Relaxed surfaces of GeCa4I4 (C2/m)

Miller indices refer to the conventional cell with roughly a = 14.7 Å, b = 4.5 Å, c = 10.9 Å, beta = 119.5°. A slab's termination, or an adsorbate's site, needn't be the most stable one. Unless it was free, the lattice is the bulk crystal's, which may come from another functional.

A (001) slab (4 Ca, 1 Ge and 4 I atoms), relaxed in r2SCAN+rVV10:
9
Lattice="4.4462 0 0 -2.2231 7.4682 0 0 0 22.8651" pbc="T T F"
I 0 6.993 7.476
Ca 0 1.176 8.893
I 2.223 3.487 9.455
Ca 0 5.818 10.531
Ge 0 0 11.433
Ca 2.223 1.65 12.334
I 0 3.981 13.41
Ca 2.223 6.292 13.972
I 2.223 0.475 15.389

A (001) slab with CO added as an adsorbate (1 C, 8 Ca, 2 Ge, 8 I and 1 O atoms), relaxed in r2SCAN+rVV10 with the first 10 atoms held:
20
Lattice="2.2231 7.4682 0 -8.8924 0 0 0 0 22.8651" pbc="T T F"
I -4.446 6.993 6.226
I 0 6.993 6.226
Ca -4.446 1.176 7.643
Ca 0 1.176 7.643
I -6.669 3.487 8.205
I -2.223 3.487 8.205
Ca -4.446 5.818 9.281
Ca 0 5.818 9.281
Ge -4.446 0 10.183
Ge 0 0 10.183
Ca -6.666 1.647 11.081
Ca -2.226 1.649 11.078
I -4.461 3.972 12.146
I 0.015 3.973 12.145
Ca -6.671 6.292 12.716
Ca -2.222 6.279 12.741
I -6.683 0.476 14.149
I -2.211 0.496 14.144
C -2.228 4.894 15.048
O -2.236 4.357 16.036

A (001) slab with CO added as an adsorbate (1 C, 8 Ca, 2 Ge, 8 I and 1 O atoms), relaxed in r2SCAN+rVV10 with the first 10 atoms held:
20
Lattice="2.2231 7.4682 0 -8.8924 0 0 0 0 22.8651" pbc="T T F"
I -4.446 6.993 6.226
I 0 6.993 6.226
Ca -4.446 1.176 7.643
Ca 0 1.176 7.643
I -6.669 3.487 8.205
I -2.223 3.487 8.205
Ca -4.446 5.818 9.281
Ca 0 5.818 9.281
Ge -4.446 0 10.183
Ge 0 0 10.183
Ca -6.666 1.649 11.075
Ca -2.226 1.652 11.07
I -4.462 3.981 12.133
I 0.016 3.982 12.134
Ca -6.671 6.299 12.714
Ca -2.222 6.282 12.744
I -6.679 0.486 14.14
I -2.215 0.511 14.138
O -2.214 4.846 14.991
C -2.202 4.196 15.916
